Relaxed structures from a DFT study of interstitial H at the Si core of the basal 90° Shockley partial in SiC (P63mc)

They can include metastable forms and reference structures, such as a clean host or a free molecule. Learned potentials proposed many of the starting structures, and made any amorphous part.

The defect in the dipole's cell (C448HSi448, charge -1), relaxed in r2SCAN:
897
Lattice="19.5304 -20.1947 -1.4829 17.7455 20.1947 1.5496 0 0 12.3107" pbc="T T T"
C 7.015 -2.984 -0.082
Si 5.338 -2.256 -0.098
C 19.112 -17.971 -0.012
Si 20.907 -17.346 -0.02
C 20.989 -15.451 0
C 15.694 -15.427 0.009
Si 17.465 -14.804 0.008
Si 22.78 -14.826 0.002
C 17.502 -12.91 0.022
C 22.818 -12.92 0.025
Si 15.737 -12.282 0.025
Si 21.044 -12.286 0.025
Si 26.391 -12.31 0.045
C 10.429 -10.425 0.029
C 15.737 -10.401 0.038
C 21.054 -10.391 0.039
C 26.401 -10.392 0.049
Si 13.963 -9.786 0.039
Si 19.273 -9.761 0.042
Si 24.621 -9.743 0.045
C 8.648 -7.959 0.007
Si 10.42 -7.364 0.039
C 31.817 -5.315 0.041
Si 6.937 -4.858 -0.031
Si 28.178 -4.555 0.046
C 33.743 -2.811 0.018
C 28.164 -2.575 0.032
Si 31.97 -2.146 0.017
C 13.94 -7.905 0.053
C 19.249 -7.865 0.056
C 24.616 -7.827 0.055
C 29.974 -7.819 0.054
Si 15.695 -7.263 0.059
Si 21.022 -7.23 0.057
Si 26.401 -7.168 0.056
C 10.412 -5.513 0.062
C 15.642 -5.378 0.079
C 20.964 -5.339 0.07
C 26.383 -5.249 0.062
Si 12.138 -4.824 0.082
Si 17.39 -4.729 0.078
Si 22.734 -4.69 0.07
C 12.082 -2.938 0.127
C 17.271 -2.837 0.095
C 22.607 -2.798 0.08
Si 15.477 -2.221 0.112
Si 20.781 -2.185 0.084
Si 26.184 -2.063 0.079
C 15.245 -0.335 0.137
C 20.542 -0.303 0.089
C 25.668 -0.231 0.115
Si 18.749 0.321 0.098
Si 23.938 0.365 0.082
Si 10.32 -2.411 0.154
Si 13.422 0.277 0.189
C 9.896 -0.577 0.451
C 8.31 -0.561 1.103
Si 7.892 -2.395 1.443
C 2.94 -0.32 1.426
H 27.71 0.045 1.447
Si 4.764 0.291 1.373
C 4.943 2.183 1.437
Si 6.78 2.768 1.442
Si 18.253 -17.334 1.53
C 23.662 -15.47 1.537
C 18.335 -15.442 1.543
Si 20.115 -14.812 1.543
Si 7.768 -7.357 1.539
C 7.781 -5.5 1.523
C 4.443 -2.879 1.453
Si 2.72 -2.216 1.461
C 34.895 -0.293 1.531
C 29.622 -0.167 1.511
Si 36.693 0.331 1.527
Si 31.408 0.385 1.535
C 31.593 2.274 1.548
Si 33.363 2.877 1.548
C 6.823 4.677 1.496
Si 10.43 10.445 1.544
C 15.803 12.308 1.536
C 21.102 12.279 1.536
Si 17.587 12.93 1.533
Si 22.874 12.881 1.537
Si 12.244 12.98 1.535
C 17.65 14.822 1.515
C 22.911 14.759 1.515
Si 19.44 15.449 1.508
Si 14.103 15.488 1.518
C 19.563 17.347 1.48
Si 17.819 17.994 1.488
Si 14.835 -14.782 1.551
C 14.859 -12.897 1.563
C 20.155 -12.913 1.56
C 25.491 -12.943 1.577
Si 13.091 -12.282 1.564
Si 18.385 -12.284 1.563
Si 23.715 -12.292 1.568
C 13.088 -10.412 1.574
C 18.39 -10.395 1.578
C 23.727 -10.387 1.581
Si 11.313 -9.815 1.571
Si 16.614 -9.768 1.58
Si 21.943 -9.753 1.581
Si 27.293 -9.74 1.591
C 11.302 -7.952 1.579
C 16.587 -7.878 1.595
C 21.927 -7.85 1.594
C 27.297 -7.812 1.594
Si 13.053 -7.304 1.593
Si 18.351 -7.244 1.598
Si 23.707 -7.205 1.596
Si 29.08 -7.158 1.591
C 13.018 -5.429 1.617
C 18.292 -5.357 1.613
C 23.661 -5.309 1.606
C 29.093 -5.224 1.585
Si 9.543 -4.923 1.602
Si 14.75 -4.756 1.622
Si 20.051 -4.713 1.613
Si 30.928 -4.651 1.578
Si 25.442 -4.639 1.606
C 19.925 -2.821 1.625
C 31.005 -2.755 1.564
C 25.333 -2.746 1.619
Si 18.119 -2.202 1.634
Si 34.678 -2.185 1.551
Si 23.466 -2.149 1.623
Si 29.211 -2.026 1.563
C 17.903 -0.317 1.644
C 23.148 -0.277 1.64
Si 21.375 0.336 1.634
C 10.508 2.084 1.646
C 15.929 2.201 1.637
C 21.229 2.23 1.616
C 26.409 2.368 1.602
Si 12.301 2.769 1.642
Si 17.693 2.836 1.622
Si 22.971 2.874 1.611
Si 28.162 2.972 1.567
C 12.235 4.673 1.599
C 17.609 4.725 1.598
C 22.913 4.759 1.592
C 28.173 4.836 1.567
Si 8.628 5.29 1.56
Si 14.019 5.332 1.596
Si 19.376 5.363 1.592
Si 24.661 5.421 1.587
Si 29.944 5.43 1.566
C 8.637 7.222 1.554
C 13.991 7.24 1.575
C 19.337 7.256 1.575
C 24.641 7.293 1.576
C 29.952 7.306 1.574
Si 12.204 7.867 1.568
Si 17.558 7.878 1.573
Si 22.869 7.887 1.573
Si 28.179 7.908 1.574
C 12.207 9.78 1.552
C 17.551 9.769 1.556
C 22.857 9.761 1.561
Si 15.777 10.407 1.552
Si 21.09 10.392 1.555
Si 26.398 10.371 1.567
C 9.558 -3.091 1.665
C 14.648 -2.862 1.65
Si 12.865 -2.263 1.675
Si 16.096 0.307 1.666
Si 26.358 0.517 1.656
C 12.572 -0.379 1.756
Si 10.703 0.184 1.889
Si 7.494 0.205 2.751
C 5.624 -0.362 2.883
Si 6.937 -4.857 3.047
C 7.014 -2.983 2.995
Si 5.337 -2.256 2.98
Si 2.082 0.32 2.974
C 7.687 2.104 2.97
C 2.249 2.212 2.995
Si 4.061 2.826 2.985
Si 5.933 5.335 3.037
Si 22.074 15.418 3.045
C 16.905 17.361 3.031
C 19.116 -17.97 3.065
Si 20.909 -17.346 3.057
C 20.99 -15.451 3.078
C 15.699 -15.424 3.087
Si 17.469 -14.802 3.086
Si 22.781 -14.826 3.08
C 17.504 -12.908 3.1
C 22.818 -12.92 3.102
Si 15.739 -12.279 3.103
Si 21.044 -12.286 3.102
Si 26.391 -12.31 3.123
C 10.429 -10.423 3.106
C 15.737 -10.399 3.116
C 21.054 -10.39 3.117
C 26.401 -10.392 3.127
Si 13.963 -9.785 3.116
Si 19.273 -9.761 3.119
Si 24.621 -9.742 3.123
C 8.648 -7.958 3.084
C 13.94 -7.905 3.13
C 19.249 -7.864 3.134
C 24.617 -7.826 3.132
C 29.975 -7.819 3.131
Si 10.42 -7.364 3.117
Si 15.695 -7.262 3.137
Si 21.022 -7.229 3.135
Si 26.402 -7.167 3.134
C 10.412 -5.513 3.139
C 20.965 -5.339 3.148
C 31.819 -5.317 3.117
C 26.385 -5.248 3.14
Si 22.735 -4.689 3.149
Si 28.183 -4.554 3.126
C 33.75 -2.814 3.095
C 28.174 -2.578 3.117
Si 31.981 -2.145 3.096
C 32.272 -0.263 3.064
Si 34.055 0.346 3.071
C 34.218 2.238 3.083
C 29.015 2.389 3.103
Si 9.544 2.693 3.138
Si 30.771 2.932 3.093
C 9.528 4.628 3.117
C 14.932 4.71 3.14
C 20.269 4.736 3.135
C 25.542 4.82 3.125
C 30.817 4.811 3.103
Si 11.32 5.298 3.129
Si 16.707 5.352 3.134
Si 22.027 5.377 3.13
Si 27.301 5.449 3.109
C 11.31 7.222 3.108
C 16.669 7.251 3.114
C 21.994 7.264 3.115
C 27.295 7.315 3.11
Si 9.531 7.87 3.094
Si 14.884 7.873 3.111
Si 20.219 7.88 3.112
Si 25.52 7.901 3.113
C 9.538 9.793 3.083
C 14.882 9.772 3.093
C 20.208 9.764 3.096
C 25.512 9.765 3.106
Si 13.106 10.419 3.088
Si 18.439 10.401 3.092
Si 23.739 10.379 3.098
C 13.129 12.329 3.075
C 18.46 12.297 3.074
C 23.741 12.253 3.081
Si 14.922 12.945 3.072
Si 20.237 12.915 3.071
C 14.982 14.84 3.057
C 20.294 14.804 3.051
Si 16.783 15.464 3.051
C 15.642 -5.378 3.157
Si 12.138 -4.824 3.16
Si 17.39 -4.729 3.156
C 12.082 -2.938 3.204
C 17.271 -2.837 3.174
C 22.609 -2.798 3.163
Si 10.32 -2.411 3.232
Si 15.477 -2.221 3.19
Si 20.783 -2.186 3.166
Si 26.2 -2.06 3.155
C 15.246 -0.336 3.216
C 20.545 -0.304 3.178
C 25.738 -0.228 3.218
Si 18.751 0.321 3.182
Si 23.979 0.36 3.193
Si 28.853 0.524 3.161
C 13.24 2.17 3.192
C 18.593 2.214 3.163
C 23.849 2.258 3.151
Si 15.014 2.817 3.173
Si 20.346 2.849 3.155
Si 25.565 2.954 3.152
Si 13.422 0.277 3.268
C 9.896 -0.577 3.528
C 8.31 -0.561 4.18
C 4.443 -2.879 4.531
Si 7.892 -2.395 4.521
Si 2.72 -2.216 4.538
C 2.94 -0.32 4.503
Si 4.764 0.292 4.451
C 4.943 2.183 4.515
Si 6.78 2.768 4.519
C 18.02 19.89 4.545
Si 18.257 -17.333 4.609
C 23.662 -15.47 4.615
C 18.337 -15.441 4.622
Si 14.84 -14.778 4.628
Si 20.116 -14.812 4.621
C 14.862 -12.894 4.64
C 20.156 -12.912 4.638
Si 13.093 -12.278 4.642
Si 18.386 -12.284 4.641
Si 23.715 -12.292 4.646
Si 11.313 -9.814 4.648
Si 7.768 -7.357 4.617
C 7.781 -5.5 4.601
C 31.022 -2.764 4.641
Si 34.683 -2.186 4.629
Si 29.233 -2.032 4.644
C 34.907 -0.293 4.61
C 29.742 -0.201 4.616
Si 36.7 0.331 4.605
Si 31.475 0.381 4.618
C 31.609 2.276 4.627
Si 33.373 2.881 4.626
Si 28.172 3.016 4.645
C 6.823 4.677 4.574
C 28.183 4.869 4.645
Si 8.628 5.29 4.638
Si 29.952 5.444 4.643
C 8.637 7.222 4.632
Si 12.204 7.867 4.645
C 12.207 9.78 4.629
C 17.551 9.769 4.634
C 22.857 9.761 4.638
Si 10.43 10.445 4.621
Si 15.777 10.407 4.629
Si 21.09 10.392 4.632
Si 26.398 10.372 4.645
C 15.803 12.308 4.613
C 21.102 12.279 4.614
Si 17.587 12.93 4.61
Si 22.873 12.882 4.614
Si 12.245 12.979 4.611
C 17.65 14.822 4.592
C 22.911 14.759 4.592
Si 19.44 15.449 4.585
Si 14.105 15.486 4.595
C 19.563 17.346 4.557
Si 17.819 17.994 4.564
C 25.491 -12.943 4.655
C 13.089 -10.41 4.652
C 18.39 -10.395 4.656
C 23.727 -10.387 4.659
Si 16.614 -9.768 4.658
Si 21.943 -9.753 4.659
Si 27.293 -9.74 4.669
C 11.302 -7.951 4.656
C 16.587 -7.878 4.673
C 21.928 -7.85 4.671
C 27.298 -7.813 4.671
Si 13.053 -7.304 4.671
Si 18.351 -7.244 4.675
Si 23.708 -7.204 4.673
Si 29.082 -7.16 4.669
C 13.018 -5.429 4.694
C 18.292 -5.357 4.691
C 23.664 -5.308 4.684
C 29.098 -5.228 4.662
Si 9.543 -4.923 4.68
Si 14.75 -4.756 4.7
Si 20.051 -4.714 4.691
Si 30.934 -4.656 4.656
Si 25.446 -4.636 4.684
C 9.558 -3.091 4.743
C 14.647 -2.863 4.728
C 19.925 -2.823 4.704
C 25.345 -2.744 4.697
Si 18.119 -2.203 4.713
Si 23.481 -2.152 4.703
C 17.904 -0.318 4.724
C 23.178 -0.282 4.73
Si 16.096 0.307 4.745
Si 21.395 0.336 4.717
Si 26.711 0.516 4.709
C 10.507 2.084 4.724
C 15.93 2.201 4.715
C 21.237 2.228 4.695
C 26.44 2.38 4.677
Si 12.3 2.769 4.719
Si 17.693 2.836 4.7
Si 22.981 2.87 4.691
C 12.235 4.673 4.677
C 17.609 4.725 4.676
C 22.916 4.757 4.671
Si 14.018 5.332 4.674
Si 19.376 5.363 4.67
Si 24.665 5.418 4.666
C 13.991 7.24 4.652
C 19.337 7.256 4.653
C 24.642 7.292 4.654
C 29.956 7.316 4.652
Si 17.558 7.878 4.65
Si 22.87 7.887 4.651
Si 28.18 7.911 4.651
Si 12.865 -2.263 4.752
C 12.572 -0.38 4.834
Si 10.702 0.184 4.966
Si 7.494 0.205 5.828
C 5.624 -0.362 5.961
C 7.687 2.104 6.048
C 19.116 -17.97 6.145
Si 20.909 -17.346 6.136
Si 6.937 -4.857 6.125
C 7.014 -2.983 6.073
Si 5.337 -2.256 6.057
C 32.306 -0.267 6.15
Si 2.083 0.32 6.053
Si 28.855 0.536 6.088
C 2.25 2.213 6.074
Si 4.061 2.827 6.063
Si 5.933 5.335 6.114
Si 14.923 12.944 6.15
Si 20.236 12.915 6.149
C 14.983 14.838 6.135
C 20.293 14.804 6.128
Si 22.074 15.418 6.123
Si 16.784 15.464 6.129
C 16.909 17.36 6.109
C 20.991 -15.451 6.156
C 15.699 -15.424 6.164
Si 17.469 -14.803 6.164
Si 22.781 -14.826 6.158
C 17.504 -12.908 6.178
C 22.818 -12.92 6.18
Si 15.739 -12.279 6.181
Si 21.044 -12.286 6.18
Si 26.391 -12.31 6.201
C 10.429 -10.422 6.185
C 15.737 -10.399 6.194
C 21.054 -10.39 6.195
C 26.401 -10.393 6.204
Si 13.963 -9.785 6.195
Si 19.273 -9.761 6.197
Si 24.621 -9.742 6.201
C 8.648 -7.958 6.162
C 13.94 -7.905 6.208
C 19.25 -7.865 6.212
C 24.618 -7.827 6.21
C 29.975 -7.821 6.209
Si 10.42 -7.364 6.195
Si 15.695 -7.263 6.215
Si 21.022 -7.23 6.213
Si 26.402 -7.168 6.212
C 10.412 -5.513 6.217
C 15.641 -5.379 6.234
C 20.966 -5.34 6.226
C 31.821 -5.319 6.196
C 26.387 -5.249 6.218
Si 12.138 -4.824 6.237
Si 17.389 -4.73 6.234
Si 22.737 -4.69 6.227
Si 28.187 -4.56 6.201
C 22.614 -2.8 6.24
C 33.757 -2.817 6.174
C 28.183 -2.591 6.187
Si 20.787 -2.188 6.243
Si 26.222 -2.056 6.232
Si 31.991 -2.147 6.173
Si 34.075 0.346 6.155
C 18.596 2.214 6.241
C 34.225 2.239 6.162
C 23.865 2.253 6.226
C 29.03 2.407 6.17
Si 9.544 2.693 6.216
Si 15.013 2.818 6.25
Si 20.35 2.848 6.231
Si 25.58 2.943 6.215
Si 30.78 2.941 6.167
C 9.528 4.628 6.195
C 14.931 4.71 6.218
C 20.27 4.736 6.212
C 25.548 4.817 6.202
C 30.824 4.819 6.178
Si 11.319 5.299 6.207
Si 16.706 5.353 6.211
Si 22.029 5.376 6.207
Si 27.301 5.458 6.186
C 11.31 7.222 6.186
C 16.669 7.251 6.192
C 21.994 7.263 6.192
C 27.294 7.322 6.189
Si 9.531 7.87 6.171
Si 14.884 7.873 6.188
Si 20.22 7.88 6.189
Si 25.52 7.903 6.19
C 9.538 9.793 6.16
C 14.883 9.772 6.171
C 20.208 9.764 6.174
C 25.511 9.767 6.184
Si 13.106 10.419 6.166
Si 18.439 10.401 6.169
Si 23.739 10.379 6.175
C 13.129 12.329 6.152
C 18.46 12.297 6.152
C 23.74 12.254 6.158
C 12.082 -2.938 6.282
C 17.27 -2.838 6.251
Si 10.32 -2.411 6.31
Si 15.476 -2.221 6.267
C 15.243 -0.336 6.293
C 20.557 -0.306 6.255
C 25.842 -0.22 6.272
Si 13.421 0.277 6.345
Si 18.756 0.32 6.259
Si 24.053 0.357 6.255
C 13.239 2.17 6.27
C 9.896 -0.577 6.606
C 8.31 -0.561 7.258
Si 4.764 0.292 7.529
C 4.443 -2.879 7.609
Si 7.892 -2.395 7.599
Si 2.72 -2.216 7.617
C 2.94 -0.32 7.582
C 29.708 -0.196 7.615
C 4.943 2.183 7.593
Si 6.78 2.768 7.597
C 19.564 17.346 7.635
Si 17.821 17.994 7.643
C 18.022 19.89 7.625
Si 18.253 -17.334 7.687
C 23.662 -15.47 7.693
C 18.335 -15.442 7.7
Si 14.836 -14.782 7.705
Si 20.115 -14.812 7.699
C 14.86 -12.897 7.718
C 20.155 -12.913 7.716
C 25.491 -12.943 7.733
Si 13.092 -12.28 7.72
Si 18.385 -12.285 7.72
Si 23.715 -12.292 7.724
C 13.088 -10.411 7.731
C 18.39 -10.395 7.734
C 23.727 -10.387 7.736
Si 11.313 -9.815 7.727
Si 16.613 -9.768 7.736
Si 21.944 -9.753 7.737
Si 27.293 -9.74 7.746
C 11.301 -7.951 7.734
C 21.929 -7.85 7.749
C 27.298 -7.814 7.749
Si 7.768 -7.357 7.695
Si 13.053 -7.304 7.749
Si 29.082 -7.162 7.747
C 7.781 -5.5 7.678
C 29.099 -5.231 7.74
Si 30.933 -4.656 7.733
C 31.019 -2.761 7.716
Si 34.684 -2.186 7.709
Si 29.229 -2.035 7.702
C 34.912 -0.294 7.696
Si 36.702 0.331 7.688
Si 31.46 0.381 7.669
C 31.606 2.275 7.702
Si 33.372 2.88 7.702
Si 28.173 3.016 7.707
C 6.823 4.677 7.651
C 22.919 4.755 7.746
C 28.182 4.868 7.719
Si 8.628 5.29 7.716
Si 19.376 5.363 7.747
Si 24.666 5.417 7.738
Si 29.952 5.445 7.717
C 8.638 7.222 7.71
C 13.991 7.24 7.73
C 19.337 7.256 7.73
C 24.643 7.292 7.73
C 29.956 7.317 7.729
Si 12.204 7.867 7.723
Si 17.558 7.878 7.728
Si 22.87 7.887 7.728
Si 28.18 7.912 7.729
C 12.207 9.78 7.707
C 17.551 9.769 7.711
C 22.857 9.761 7.716
Si 10.431 10.444 7.699
Si 15.777 10.407 7.707
Si 21.09 10.392 7.71
Si 26.398 10.372 7.722
C 15.803 12.308 7.691
C 21.102 12.28 7.692
Si 17.587 12.93 7.688
Si 22.873 12.882 7.692
Si 12.245 12.977 7.69
C 17.65 14.821 7.671
C 22.911 14.759 7.67
Si 19.44 15.449 7.663
Si 14.108 15.484 7.673
C 16.587 -7.878 7.751
Si 18.351 -7.245 7.753
Si 23.708 -7.205 7.751
C 13.017 -5.429 7.772
C 18.291 -5.358 7.769
C 23.666 -5.308 7.761
Si 9.543 -4.923 7.757
Si 14.75 -4.756 7.778
Si 20.05 -4.715 7.767
Si 25.448 -4.635 7.761
C 9.558 -3.091 7.82
C 14.647 -2.863 7.805
C 19.924 -2.824 7.779
C 25.352 -2.74 7.775
Si 12.865 -2.263 7.83
Si 18.118 -2.203 7.788
Si 23.488 -2.152 7.776
C 17.901 -0.319 7.797
C 23.213 -0.278 7.795
Si 16.095 0.307 7.82
Si 21.413 0.336 7.787
C 10.507 2.084 7.801
C 15.929 2.201 7.792
C 21.242 2.228 7.77
C 26.438 2.381 7.759
Si 12.3 2.769 7.797
Si 17.693 2.836 7.776
Si 22.988 2.868 7.762
C 12.235 4.673 7.755
C 17.609 4.726 7.753
Si 14.018 5.332 7.751
C 12.571 -0.38 7.912
Si 26.674 0.523 7.865
Si 10.702 0.183 8.044
Si 7.494 0.205 8.906
C 5.625 -0.362 9.039
Si 5.337 -2.256 9.135
Si 2.082 0.32 9.133
Si 28.846 0.538 9.072
C 7.687 2.104 9.126
Si 4.061 2.826 9.141
C 19.113 -17.971 9.223
Si 20.907 -17.346 9.214
C 20.989 -15.451 9.233
C 15.693 -15.428 9.242
Si 17.465 -14.805 9.242
Si 22.78 -14.826 9.236
C 8.648 -7.959 9.24
Si 6.937 -4.857 9.203
C 7.014 -2.983 9.151
Si 31.981 -2.147 9.249
C 32.274 -0.265 9.219
Si 34.057 0.346 9.231
C 2.249 2.212 9.152
C 34.218 2.238 9.24
C 29.012 2.394 9.238
Si 30.771 2.935 9.241
Si 5.933 5.335 9.192
Si 9.532 7.87 9.249
C 9.538 9.792 9.238
C 14.883 9.772 9.249
Si 13.106 10.419 9.244
Si 18.439 10.401 9.247
C 13.13 12.328 9.231
C 18.46 12.297 9.23
C 23.74 12.254 9.236
Si 14.923 12.944 9.228
Si 20.236 12.915 9.227
C 14.983 14.838 9.214
C 20.293 14.804 9.207
Si 22.074 15.418 9.201
Si 16.785 15.463 9.207
C 16.91 17.359 9.188
C 17.502 -12.91 9.256
C 22.818 -12.92 9.258
Si 15.736 -12.282 9.259
Si 21.044 -12.286 9.258
Si 26.391 -12.31 9.278
C 10.429 -10.425 9.263
C 15.737 -10.401 9.272
C 21.054 -10.391 9.273
C 26.401 -10.393 9.282
Si 13.962 -9.786 9.273
Si 19.273 -9.761 9.275
Si 24.621 -9.743 9.278
C 13.94 -7.906 9.286
C 19.25 -7.865 9.289
C 24.617 -7.827 9.288
C 29.975 -7.82 9.288
Si 10.42 -7.364 9.273
Si 15.695 -7.263 9.292
Si 21.022 -7.23 9.29
Si 26.401 -7.169 9.289
C 10.412 -5.513 9.295
C 15.641 -5.379 9.312
C 20.965 -5.34 9.303
C 26.386 -5.251 9.295
C 31.819 -5.317 9.275
Si 12.138 -4.824 9.315
Si 17.389 -4.73 9.311
Si 22.735 -4.691 9.301
Si 28.184 -4.562 9.276
C 17.27 -2.838 9.328
C 22.61 -2.801 9.31
C 33.751 -2.814 9.251
C 28.176 -2.594 9.258
Si 15.476 -2.221 9.345
Si 20.784 -2.187 9.315
Si 26.22 -2.063 9.316
C 20.547 -0.306 9.316
Si 18.752 0.321 9.328
Si 24.036 0.363 9.344
C 13.239 2.17 9.347
C 18.594 2.214 9.315
C 23.86 2.257 9.306
Si 9.544 2.693 9.293
Si 15.013 2.817 9.327
Si 20.348 2.849 9.304
Si 25.573 2.951 9.294
C 9.528 4.628 9.272
C 14.931 4.71 9.295
C 20.27 4.736 9.287
C 25.545 4.821 9.28
C 30.817 4.812 9.254
Si 11.32 5.298 9.285
Si 16.706 5.353 9.288
Si 22.028 5.377 9.281
Si 27.302 5.455 9.262
C 11.311 7.222 9.264
C 16.669 7.251 9.269
C 21.994 7.264 9.268
C 27.295 7.319 9.267
Si 14.884 7.873 9.266
Si 20.219 7.88 9.266
Si 25.52 7.902 9.267
C 20.208 9.764 9.251
C 25.511 9.766 9.261
Si 23.739 10.379 9.253
C 12.082 -2.938 9.36
Si 10.32 -2.411 9.387
C 15.244 -0.336 9.37
C 25.831 -0.217 9.399
Si 13.421 0.277 9.422
C 9.896 -0.577 9.684
C 8.31 -0.561 10.335
Si 4.765 0.291 10.607
C 4.443 -2.879 10.687
Si 7.892 -2.395 10.676
Si 2.72 -2.216 10.694
C 2.941 -0.32 10.66
C 29.637 -0.19 10.665
Si 31.42 0.381 10.738
C 4.944 2.183 10.67
Si 6.78 2.768 10.675
C 6.823 4.678 10.729
C 17.65 14.822 10.749
C 22.911 14.759 10.748
Si 19.44 15.449 10.741
C 19.564 17.346 10.714
Si 17.82 17.994 10.722
C 18.022 19.89 10.707
Si 18.249 -17.336 10.764
C 23.662 -15.471 10.77
C 18.333 -15.443 10.777
Si 14.831 -14.787 10.784
Si 20.113 -14.813 10.776
C 14.857 -12.901 10.796
C 20.154 -12.914 10.794
C 25.491 -12.943 10.81
Si 13.09 -12.283 10.798
Si 18.385 -12.285 10.797
Si 23.715 -12.292 10.801
C 13.088 -10.414 10.808
C 18.39 -10.396 10.811
C 23.727 -10.387 10.814
Si 11.313 -9.816 10.804
Si 16.613 -9.769 10.813
Si 21.943 -9.753 10.814
Si 27.293 -9.74 10.824
C 11.302 -7.952 10.812
C 16.587 -7.878 10.828
C 21.928 -7.85 10.827
C 27.298 -7.813 10.827
Si 7.768 -7.357 10.772
Si 13.053 -7.304 10.827
Si 18.351 -7.244 10.831
Si 23.707 -7.205 10.828
Si 29.081 -7.16 10.825
C 7.781 -5.5 10.756
C 13.017 -5.429 10.85
C 18.291 -5.357 10.846
C 23.662 -5.309 10.838
C 29.094 -5.227 10.819
Si 9.543 -4.923 10.835
Si 20.051 -4.714 10.845
Si 30.929 -4.653 10.811
Si 25.443 -4.64 10.836
C 31.007 -2.757 10.794
C 25.337 -2.748 10.847
Si 23.469 -2.153 10.849
Si 34.678 -2.185 10.786
Si 29.21 -2.039 10.775
C 34.895 -0.293 10.773
Si 36.694 0.331 10.765
C 21.232 2.229 10.845
C 31.591 2.271 10.777
C 26.422 2.382 10.841
Si 22.974 2.875 10.837
Si 33.363 2.877 10.78
Si 28.164 3.001 10.788
C 12.235 4.673 10.832
C 17.609 4.725 10.83
C 22.914 4.759 10.822
C 28.178 4.856 10.796
Si 8.628 5.29 10.793
Si 14.018 5.332 10.829
Si 19.376 5.363 10.824
Si 24.662 5.42 10.815
Si 29.947 5.438 10.796
C 8.638 7.222 10.787
C 13.991 7.24 10.808
C 19.337 7.256 10.808
C 24.642 7.293 10.808
C 29.955 7.311 10.806
Si 12.204 7.867 10.801
Si 17.558 7.878 10.805
Si 22.869 7.887 10.806
Si 28.179 7.909 10.808
C 12.207 9.78 10.785
C 17.551 9.769 10.789
C 22.857 9.761 10.793
Si 10.43 10.445 10.777
Si 15.777 10.407 10.785
Si 21.09 10.392 10.788
Si 26.398 10.371 10.8
C 15.803 12.308 10.77
C 21.102 12.279 10.769
Si 17.587 12.93 10.766
Si 22.873 12.882 10.77
Si 12.245 12.978 10.768
Si 14.106 15.486 10.751
Si 14.75 -4.756 10.855
C 9.558 -3.091 10.898
C 14.648 -2.862 10.883
C 19.925 -2.822 10.856
Si 12.865 -2.263 10.908
Si 18.118 -2.202 10.865
C 17.902 -0.317 10.873
C 23.151 -0.283 10.851
Si 16.095 0.307 10.897
Si 21.378 0.336 10.852
C 10.508 2.084 10.879
C 15.929 2.201 10.869
Si 12.3 2.769 10.874
Si 17.693 2.836 10.853
C 12.572 -0.38 10.989
Si 26.593 0.524 11.006
Si 10.703 0.184 11.122
Si 7.494 0.205 11.984
C 5.625 -0.362 12.116
Si 2.082 0.32 12.209
Si 28.809 0.518 12.18
C 7.687 2.104 12.203
C 2.249 2.212 12.229
Si 4.06 2.826 12.218
C 32.235 -0.261 12.298
Si 34.037 0.346 12.307
C 34.211 2.238 12.317
C 28.997 2.373 12.319
Si 30.761 2.924 12.323
C 30.81 4.803 12.333
Si 5.933 5.335 12.27
Si 27.301 5.445 12.343
C 11.31 7.222 12.341
C 16.67 7.251 12.347
C 21.994 7.264 12.347
C 27.295 7.312 12.346
Si 9.532 7.87 12.327
Si 14.884 7.873 12.344
Si 20.219 7.88 12.344
Si 25.52 7.9 12.346
C 9.538 9.792 12.316
C 14.882 9.772 12.327
C 20.208 9.764 12.329
C 25.512 9.764 12.339
Si 13.106 10.419 12.322
Si 18.439 10.401 12.325
Si 23.739 10.378 12.33
C 13.129 12.329 12.309
C 18.46 12.297 12.308
C 23.741 12.253 12.314
Si 14.922 12.945 12.306
Si 20.237 12.915 12.305
C 14.982 14.84 12.292
C 20.294 14.804 12.284
Si 22.074 15.418 12.279
Si 16.783 15.464 12.285
C 16.905 17.361 12.266
C 13.24 2.17 12.425
C 18.592 2.215 12.394
C 23.839 2.262 12.38
Si 9.544 2.693 12.371
Si 15.014 2.817 12.405
Si 20.345 2.85 12.384
Si 25.555 2.961 12.37
C 9.528 4.628 12.35
C 14.932 4.71 12.373
C 20.269 4.737 12.366
C 25.538 4.824 12.358
Si 11.32 5.298 12.362
Si 16.707 5.352 12.366
Si 22.027 5.377 12.361
C 18.02 19.89 13.781
